Relaxed point defects in AlN (F-43m)

Each is one defect in a periodic cell, named by the atoms that it adds and removes. Nearby atoms may have rearranged, and its site needn't be the most stable one. Unless it was free, the lattice is the bulk crystal's, which may come from another functional.

Al in place of one N atom (Al37N35, charge +1, atomic moments summing to 0.4 μB), loosely relaxed in r2SCAN:
72
Lattice="0 -4.37 8.74 8.74 0 4.37 -4.37 8.74 0" pbc="T T T"
N -1.106 3.323 1.077
Al -0.07 2.043 2.068
Al -2.196 4.37 2.199
Al 2.175 4.398 2.188
Al -0.013 6.549 2.187
Al 2.261 -0.008 2.491
N 1.08 3.211 3.188
N -1.114 1.076 3.342
N -1.102 5.468 3.278
N 3.261 5.487 3.294
N 1.062 7.646 3.274
N 1.076 -1.128 3.366
N 3.356 1.125 3.409
Al -0.003 4.327 4.318
Al -0.022 0.007 4.419
Al 4.422 0.004 4.439
Al -2.19 2.196 4.377
Al 2.178 2.217 4.378
Al 6.524 2.225 4.378
Al 4.342 4.377 4.375
Al -2.18 6.532 4.413
Al 2.126 6.515 4.37
Al 8.34 0.138 4.514
N -1.085 3.271 5.444
N 1.058 5.416 5.447
N 3.289 -1.1 5.487
N 1.095 1.122 5.454
N 5.481 1.111 5.505
N 3.264 3.299 5.469
N -3.303 5.463 5.473
N 5.429 5.455 5.487
N 3.149 7.551 5.507
Al -2.181 4.372 6.433
Al 2.204 0.06 6.523
Al -0.001 2.188 6.55
Al 0.022 6.543 6.545
Al -0.016 -2.177 6.582
Al 6.548 0.007 6.599
Al 4.371 2.216 6.555
Al 2.188 4.38 6.552
Al 4.345 6.563 6.577
N 1.091 -0.998 7.605
N -1.102 1.103 7.636
N 3.294 1.118 7.645
N 1.113 3.262 7.643
N -1.102 5.407 7.634
N 5.435 -1.09 7.676
N 5.455 3.294 7.665
N 3.252 5.469 7.667
N -3.249 3.387 7.769
Al 2.3 -1.892 8.68
Al -0.01 0.029 8.741
Al 2.204 2.182 8.749
Al 0.117 4.369 8.727
Al 4.344 4.382 8.743
Al 6.552 -2.165 8.761
Al 4.414 0.084 8.754
Al -2.203 2.064 8.759
Al -2.397 4.626 8.973
N 5.437 -3.26 9.826
N 1.083 1.119 9.833
N -1.139 3.294 9.789
N 7.629 -1.084 9.859
N 3.342 -0.959 9.855
N 5.464 1.163 9.884
N 3.27 3.291 9.855
Al 4.337 -2.174 10.925
Al 6.532 0.005 10.932
Al 2.134 4.375 10.902
Al 4.348 2.228 10.972
N 7.519 -3.234 11.94
N 5.43 -1.066 12.023

Al in place of one N atom (Al37N35, charge +5, atomic moments summing to 0.4 μB), loosely relaxed in r2SCAN:
72
Lattice="0 -4.37 8.74 8.74 0 4.37 -4.37 8.74 0" pbc="T T T"
N -1.103 3.303 1.094
Al -2.235 4.386 2.219
Al 2.175 4.412 2.203
Al 0.036 6.513 2.225
Al -0.194 2.383 2.375
Al 2.397 -0.202 2.603
N 1.047 -1.113 3.329
N -1.102 1.092 3.288
N 3.312 1.139 3.336
N 1.098 3.301 3.277
N -1.114 5.487 3.282
N 3.263 5.495 3.307
N 1.069 7.664 3.287
Al 3.948 8.529 4.175
Al -0.029 0.02 4.409
Al 4.423 0.029 4.443
Al 2.176 2.227 4.401
Al 6.515 2.224 4.391
Al -0.011 4.395 4.384
Al 4.34 4.362 4.386
Al -2.208 6.525 4.422
Al 2.114 6.506 4.391
N 1.072 1.129 5.442
N -1.089 3.276 5.445
N 3.262 -1.085 5.474
N 5.475 1.12 5.499
N 3.266 3.289 5.477
N 1.055 5.444 5.497
N -3.323 5.469 5.465
N 5.423 5.454 5.492
N 3.203 7.613 5.511
Al -2.209 4.364 6.369
Al -0.029 -2.162 6.543
Al 4.411 -2.134 6.52
Al 2.175 0.086 6.5
Al 6.521 0.021 6.589
Al -0.003 2.192 6.556
Al 4.36 2.21 6.568
Al 2.198 4.368 6.563
Al 4.336 6.536 6.584
N 1.061 -1.036 7.608
N -1.088 1.092 7.644
N 1.106 3.264 7.645
N 5.43 -1.084 7.673
N 3.277 1.089 7.657
N 5.449 3.286 7.674
N -3.253 3.357 7.739
N -1.176 5.434 7.723
N 3.246 5.47 7.664
Al 2.419 -1.747 8.516
Al 6.563 -2.154 8.749
Al -0.007 0.022 8.747
Al 2.194 2.176 8.743
Al 0.192 4.382 8.734
Al 4.327 4.374 8.732
Al 4.422 0.078 8.754
Al -2.204 1.989 8.754
Al 6.525 2.197 8.756
Al -2.285 4.477 8.843
N 5.456 -3.237 9.843
N 7.632 -1.074 9.842
N 1.077 1.11 9.834
N -1.172 3.36 9.802
N 3.312 -1.021 9.877
N 5.477 1.129 9.877
N 3.263 3.289 9.862
Al 6.551 -0.009 10.937
Al 4.315 2.147 10.894
Al 2.133 4.386 10.893
Al 4.389 -2.149 10.95
N 7.59 -3.235 12.003
N 5.451 -1.063 12.037

Al in place of one N atom (Al37N35, charge -1, atomic moments summing to 0.5 μB), relaxed in r2SCAN:
72
Lattice="0 -4.37 8.74 8.74 0 4.37 -4.37 8.74 0" pbc="T T T"
Al 1.124 1.092 1.115
N -1.183 3.395 1.101
Al -2.242 4.443 2.208
Al 0.045 6.47 2.194
Al 2.424 -0.182 2.431
Al -0.243 2.349 2.385
N 1.077 3.352 3.338
N 3.263 5.427 3.257
N -1.093 5.456 3.321
N 1.104 7.609 3.275
N 1.106 -1.187 3.386
N -1.2 1.111 3.417
N 3.423 1.094 3.402
Al 2.194 2.193 4.339
Al 0.005 0.017 4.368
Al 4.475 -0.005 4.433
Al 6.567 2.204 4.37
Al -0.011 4.387 4.436
Al 4.37 4.373 4.362
Al 2.179 6.487 4.352
Al -2.175 6.506 4.458
N 1.098 1.132 5.425
N 3.323 -1.088 5.47
N 5.524 1.116 5.501
N -1.114 3.29 5.494
N 3.291 3.284 5.463
N -3.296 5.436 5.512
N 1.128 5.443 5.461
N 5.422 5.493 5.466
N 3.209 7.577 5.452
Al 2.208 0.067 6.485
Al -0.009 2.183 6.547
Al 4.396 2.211 6.548
Al 0.094 6.567 6.514
Al -0.013 -2.179 6.566
Al 6.616 0.031 6.562
Al -2.212 4.372 6.607
Al 2.196 4.359 6.565
Al 4.363 6.578 6.567
N 1.101 -0.986 7.537
N -0.976 5.456 7.516
N 5.496 -1.074 7.63
N -1.102 1.098 7.636
N 3.303 1.111 7.616
N -3.315 3.194 7.592
N 1.091 3.261 7.64
N 5.447 3.312 7.673
N 3.268 5.466 7.662
Al 2.385 -2.027 8.478
Al 6.547 -2.176 8.742
Al 0 0.001 8.727
Al 4.421 0.039 8.703
Al -2.204 2.184 8.747
Al 2.178 2.163 8.716
Al -0.037 4.361 8.727
Al 6.495 2.222 8.817
Al 4.345 4.384 8.765
N 5.415 -3.279 9.786
N 7.638 -1.086 9.83
N 3.355 -1.028 9.789
N 1.121 1.052 9.816
N 5.44 1.096 9.844
N -1.011 3.164 9.846
N 3.245 3.259 9.818
Al 4.36 -2.19 10.905
Al 2.185 -0.046 10.894
Al 6.547 0.006 10.919
Al 4.327 2.135 10.896
Al 2.102 4.354 10.851
N 7.505 -3.265 11.89
N 5.457 -1.081 12.009
Al 4.135 4.25 12.892

Al in place of one N atom (Al37N35, charge -3, atomic moments summing to 0.2 μB), loosely relaxed in r2SCAN:
72
Lattice="0 -4.37 8.74 8.74 0 4.37 -4.37 8.74 0" pbc="T T T"
Al 1.094 1.102 1.093
N -1.212 3.414 1.101
Al -2.247 4.44 2.218
Al 0.036 6.47 2.201
Al 2.376 -0.196 2.381
Al -0.185 2.396 2.361
N 3.256 5.412 3.248
N -1.1 5.456 3.328
N 1.102 7.6 3.269
N 1.095 -1.198 3.405
N -1.179 1.133 3.402
N 3.403 1.089 3.381
N 1.081 3.39 3.388
Al 2.194 2.201 4.323
Al 2.17 6.475 4.342
Al 0.002 0.02 4.354
Al 4.455 -0.014 4.405
Al -2.221 2.239 4.433
Al 6.591 2.195 4.371
Al 4.367 4.366 4.352
Al -0.031 4.388 4.453
Al -2.17 6.519 4.457
N 1.1 1.14 5.425
N 3.176 7.539 5.449
N 3.325 -1.083 5.471
N 5.515 1.107 5.49
N -1.122 3.301 5.517
N 3.292 3.286 5.465
N -3.291 5.433 5.515
N 1.106 5.452 5.478
N 5.415 5.497 5.47
Al 4.451 -2.153 6.54
Al 6.651 0.038 6.549
Al 2.216 0.066 6.485
Al 4.396 2.215 6.544
Al -0.008 -2.184 6.587
Al -0.018 2.188 6.558
Al -2.22 4.376 6.649
Al 2.194 4.361 6.569
Al 4.355 6.6 6.566
N 1.101 -0.968 7.513
N -0.99 5.479 7.541
N 5.518 -1.061 7.624
N -1.098 1.09 7.642
N 3.306 1.12 7.612
N -3.317 3.15 7.559
N 1.091 3.264 7.641
N 5.436 3.313 7.675
N 3.269 5.461 7.664
Al 2.357 -1.988 8.538
Al 6.558 -2.168 8.737
Al 0.001 -0.031 8.731
Al 4.437 0.042 8.684
Al -2.204 2.195 8.739
Al 2.174 2.162 8.71
Al -0.056 4.362 8.728
Al 4.341 4.381 8.766
N 5.424 -3.285 9.788
N 7.644 -1.088 9.833
N 3.406 -0.997 9.792
N 1.123 1.043 9.819
N 5.458 1.1 9.825
N -0.996 3.145 9.837
N 3.242 3.25 9.807
Al 4.355 -2.186 10.905
Al 2.182 -0.089 10.889
Al 6.556 0 10.923
Al 4.319 2.12 10.886
Al 2.116 4.341 10.863
N 7.518 -3.287 11.896
N 5.466 -1.089 12.013
Al 4.174 4.2 12.924

One interstitial Al atom (Al73N72, charge +3), relaxed in r2SCAN:
145
Lattice="-8.74 -6.555 6.555 -8.74 -6.555 -6.555 8.74 -6.555 6.555" pbc="T T T"
Al -8.767 -8.743 -4.336
Al -6.555 -6.527 -4.336
N -7.648 -7.649 -3.281
N -5.458 -5.449 -3.269
Al -13.086 -10.887 -2.182
Al -8.738 -10.925 -2.183
Al -10.926 -8.738 -2.187
Al -6.556 -8.739 -2.187
Al -4.374 -6.552 -2.184
N -14.177 -11.975 -1.066
N -9.823 -12.003 -1.08
N -12.007 -9.82 -1.082
N -7.648 -9.828 -1.092
N -3.267 -9.843 -1.106
N -9.845 -7.633 -1.105
N -5.465 -7.649 -1.093
N -3.29 -5.473 -1.08
Al -13.089 -13.084 0.022
Al -8.734 -13.106 0
Al -0.022 -13.087 0.019
Al -10.919 -10.915 0.005
Al -6.554 -10.95 -0.038
Al -2.179 -10.931 -0.011
Al -8.766 -8.733 -0.038
Al -4.346 -8.743 -0.038
Al -2.194 -6.562 0.005
Al -6.558 -6.527 -0.039
Al -4.379 -4.37 0
Al -0.023 -4.392 0.022
Al -2.222 -2.189 0.024
N -5.437 -9.859 1.05
N -7.675 -7.617 1.049
N -14.178 -14.172 1.131
N -9.823 -14.186 1.103
N -12.006 -12.003 1.103
N -7.636 -12.001 1.105
N -3.265 -12.029 1.078
N 1.105 -12.03 1.076
N -9.818 -9.814 1.106
N -1.082 -9.845 1.077
N -3.295 -7.663 1.106
N 1.085 -7.656 1.102
N -5.477 -5.474 1.104
N -1.107 -5.473 1.103
N -3.29 -3.291 1.103
N 1.064 -3.304 1.132
N -1.078 -1.108 1.075
Al -6.557 -8.738 1.934
Al -13.086 -15.288 2.219
Al -8.738 -15.289 2.181
Al -10.919 -13.101 2.191
Al -6.555 -13.145 2.156
Al -2.179 -13.117 2.175
Al -13.109 -10.915 2.191
Al -8.762 -10.944 2.162
Al -4.349 -10.948 2.159
Al 0.006 -10.925 2.181
Al -10.963 -8.733 2.158
Al -2.151 -8.744 2.157
Al 2.184 -8.738 2.195
Al -0.004 -6.561 2.191
Al -4.351 -6.533 2.162
Al -2.194 -4.376 2.192
Al 2.182 -4.395 2.22
N -5.437 -12.057 3.247
N -3.24 -9.859 3.246
N -9.873 -7.617 3.246
N -12.007 -14.188 3.286
N -7.648 -14.198 3.278
N -3.267 -14.212 3.263
N -9.818 -12 3.292
N -1.083 -12.028 3.261
N -12.012 -9.827 3.28
N -7.602 -9.784 3.322
N 1.088 -9.833 3.274
N -5.511 -7.692 3.322
N -1.101 -7.65 3.279
N 3.279 -7.644 3.274
N -3.295 -5.477 3.292
N 1.085 -5.473 3.286
N -1.106 -3.289 3.287
N 3.275 -3.273 3.273
Al -8.767 -17.442 4.363
Al -10.926 -15.293 4.368
Al -6.556 -15.293 4.368
Al -8.767 -13.144 4.372
Al -4.346 -13.144 4.364
Al 0.002 -13.107 4.364
Al -6.556 -11.172 4.367
Al -10.962 -10.949 4.374
Al -2.151 -10.949 4.362
Al 2.184 -10.911 4.368
Al -8.991 -8.738 4.368
Al -6.556 -8.738 4.368
Al -4.122 -8.738 4.368
Al 0.002 -8.738 4.368
Al 4.365 -8.738 4.368
Al 2.184 -6.565 4.369
Al -2.151 -6.528 4.373
Al -6.557 -6.304 4.367
Al 4.366 -4.37 4.364
N -3.295 -12 5.444
N 1.085 -12.004 5.45
N -5.511 -9.784 5.413
N -7.602 -7.693 5.414
N -7.648 -16.388 5.458
N -9.846 -14.211 5.473
N -5.465 -14.199 5.458
N -7.676 -12.057 5.488
N -9.873 -9.859 5.489
N -1.102 -9.827 5.456
N 3.279 -9.832 5.462
N -3.239 -7.617 5.489
N 1.089 -7.644 5.462
N 5.469 -7.65 5.457
N 3.283 -5.473 5.45
Al -2.194 -13.101 6.544
Al -0.004 -10.915 6.545
Al 2.184 -8.738 6.542
Al 4.371 -6.561 6.545
Al -6.555 -17.442 6.579
Al -8.738 -15.296 6.554
Al -4.374 -15.29 6.554
Al -6.558 -13.144 6.579
Al -4.352 -10.944 6.574
Al -2.151 -8.733 6.578
Al -6.557 -8.738 6.802
N -3.29 -14.186 7.633
N -5.477 -12.002 7.631
N -1.107 -12.003 7.633
N -3.295 -9.814 7.629
N 1.085 -9.82 7.634
N 3.283 -7.656 7.634
N -5.458 -16.375 7.657
Al -4.379 -13.106 8.736
Al -0.023 -13.084 8.714
Al -2.194 -10.914 8.73
Al 2.182 -10.887 8.712
Al 4.366 -8.742 8.737
N -3.289 -12.003 9.816
N 1.064 -11.974 9.802
N -1.105 -9.82 9.817
N 3.275 -9.833 9.833
Al -2.222 -13.083 10.917
N -1.078 -12.032 11.998

One Al vacancy (Al71N72, charge -3), relaxed in r2SCAN:
143
Lattice="-8.74 -6.555 6.555 -8.74 -6.555 -6.555 8.74 -6.555 6.555" pbc="T T T"
Al -6.583 -6.534 -4.399
N -7.637 -7.656 -3.268
N -5.434 -5.471 -3.249
Al -10.918 -8.737 -2.204
Al -6.555 -8.739 -2.191
Al -8.737 -6.554 -2.21
Al -4.364 -6.561 -2.18
N -12.014 -9.829 -1.101
N -7.64 -9.839 -1.085
N -3.302 -9.803 -1.085
N -9.824 -7.648 -1.096
N -5.469 -7.644 -1.086
N -3.268 -5.47 -1.091
Al -2.153 -10.952 -0.022
Al -10.936 -10.927 -0.005
Al -6.54 -10.926 0.002
Al -8.738 -8.741 -0.001
Al -4.372 -8.733 0.004
Al -6.565 -6.555 0
Al -2.172 -6.555 -0.002
Al -4.372 -4.375 -0.007
Al -2.154 -2.158 0.019
N -12.024 -12.02 1.089
N -7.642 -12.025 1.083
N -3.282 -12.007 1.1
N -9.837 -9.84 1.082
N -5.462 -9.829 1.098
N -1.099 -9.821 1.1
N -7.652 -7.649 1.094
N -3.267 -7.639 1.088
N 1.088 -7.65 1.093
N -5.468 -5.465 1.083
N -1.084 -5.46 1.092
N -3.301 -3.306 1.084
N 1.103 -3.288 1.1
N 1.219 -11.891 1.217
N -1.216 -1.219 1.218
Al -10.935 -13.113 2.182
Al -6.541 -13.106 2.182
Al -2.154 -13.13 2.156
Al 0.022 -10.952 2.156
Al -13.129 -10.927 2.181
Al -8.741 -10.932 2.175
Al -4.36 -10.924 2.184
Al 2.182 -8.758 2.181
Al -10.922 -8.738 2.187
Al -6.557 -8.737 2.203
Al -2.182 -8.744 2.183
Al -8.738 -6.554 2.208
Al 0.002 -6.555 2.185
Al -4.364 -6.549 2.177
Al -2.178 -4.352 2.181
Al 2.186 -4.365 2.182
Al -0.017 -2.158 2.157
N -7.657 -9.862 3.246
N -5.434 -7.639 3.247
N -12.013 -14.209 3.279
N -7.64 -14.193 3.268
N -3.302 -14.195 3.304
N -9.837 -12.026 3.268
N -5.463 -12.01 3.279
N -1.098 -12.008 3.286
N -12.017 -9.839 3.27
N -3.276 -9.826 3.283
N 1.084 -9.802 3.306
N -9.839 -7.657 3.265
N 3.278 -7.653 3.272
N -1.097 -7.638 3.284
N -3.274 -5.456 3.273
N 1.1 -5.471 3.283
N -1.08 -3.307 3.306
N 3.28 -3.283 3.282
Al 2.182 -10.927 4.349
Al -10.919 -15.314 4.371
Al -6.555 -15.298 4.369
Al -8.738 -13.11 4.367
Al -4.372 -13.104 4.373
Al -10.921 -10.92 4.37
Al -6.558 -10.905 4.371
Al -2.181 -10.926 4.365
Al -8.718 -8.712 4.396
Al -4.389 -8.737 4.371
Al -0.001 -8.732 4.376
Al 4.38 -8.74 4.367
Al -6.583 -6.575 4.395
Al -2.196 -6.552 4.371
Al 2.2 -6.558 4.369
Al -4.377 -4.369 4.368
Al 0.005 -4.377 4.376
Al 4.393 -4.372 4.371
N -7.521 -7.773 5.334
N -7.637 -16.376 5.451
N -9.825 -14.205 5.459
N -5.468 -14.194 5.463
N -7.65 -12.015 5.458
N -3.268 -12.02 5.469
N 1.09 -12.015 5.459
N -5.434 -9.862 5.47
N -9.839 -9.842 5.452
N -1.097 -9.824 5.469
N 3.278 -9.835 5.454
N 5.458 -7.656 5.451
N -3.284 -7.644 5.465
N 1.098 -7.639 5.468
N -5.455 -5.452 5.452
N -1.094 -5.469 5.469
N 3.288 -5.464 5.463
Al -4.364 -15.288 6.548
Al -6.582 -8.712 6.532
Al 2.199 -8.738 6.549
Al -6.583 -17.506 6.574
Al -8.738 -15.319 6.553
Al -6.564 -13.11 6.554
Al -2.172 -13.109 6.553
Al -8.737 -10.901 6.552
Al -4.363 -10.93 6.559
Al 0.002 -10.923 6.553
Al -2.195 -8.738 6.557
Al -4.4 -6.555 6.554
Al 0.002 -6.555 6.554
Al 4.404 -6.554 6.553
N -5.434 -16.358 7.638
N -3.268 -14.199 7.637
N -5.469 -12.025 7.642
N -1.085 -12.015 7.649
N 1.1 -9.825 7.637
N -1.094 -7.64 7.639
N 3.288 -7.643 7.642
N -3.273 -9.835 7.653
N -5.454 -7.657 7.656
Al -4.372 -13.115 8.732
Al 2.185 -10.925 8.742
Al -4.376 -8.741 8.739
Al 0.005 -8.733 8.731
Al 4.391 -8.736 8.735
Al -2.178 -10.927 8.758
N -3.302 -12.026 9.802
N 1.103 -12.007 9.82
N -1.08 -9.802 9.801
N 3.28 -9.826 9.825
Al -2.153 -13.089 10.951
Al -0.018 -10.952 10.951
N -1.215 -11.891 11.89
